Relaxed structures: Pm-3m NdZn(110) on Pm-3m LaZn(110)

1 cell of NdZn(110) on 1 of LaZn(110), with [001] along [001]; the film is strained by +2.3% and +2.3% in the plane and −2.2% along its normal. The learned potential PET-MAD placed the film on the substrate, for up to three pairs of terminations. DFT then relaxed up to 6 Å on each side of the interface, with the rest of the substrate held and the rest of the film rigid, and the same atoms of each slab alone.

The interface (5 La, 5 Nd and 10 Zn atoms), relaxed in r2SCAN+rVV10:
20
Lattice="3.7364 0 0 0 5.2841 0 0 0 38.4" pbc="T T F"
La 3.735 5.269 7.442
Zn 1.872 2.626 7.574
Zn 1.873 0.005 9.951
La 0.002 2.642 10.124
La 0 0 12.677
Zn 1.868 2.642 12.677
La 3.732 2.584 15.345
Zn 1.865 5.205 15.336
La 3.731 5.261 17.945
Zn 1.862 2.644 17.97
Nd 3.727 2.57 20.548
Zn 1.86 5.186 20.588
Zn 1.859 2.615 23.106
Nd 3.726 5.236 23.122
Nd 3.726 2.571 25.661
Zn 1.858 5.213 25.661
Nd 3.726 5.214 28.213
Zn 1.864 2.577 28.414
Zn 1.862 5.196 30.758
Nd 3.726 2.556 30.92

The strained slab of Pm-3m NdZn(110) alone (5 Nd and 5 Zn atoms), relaxed in r2SCAN+rVV10:
10
Lattice="3.7364 0 0 0 5.2841 0 0 0 24" pbc="T T F"
Nd 3.714 2.555 7
Zn 1.847 5.198 6.976
Zn 1.847 2.556 9.42
Nd 3.716 5.198 9.441
Nd 3.714 2.558 11.989
Zn 1.846 5.2 11.989
Nd 3.715 5.2 14.542
Zn 1.852 2.563 14.742
Zn 1.85 5.182 17.087
Nd 3.714 2.542 17.249
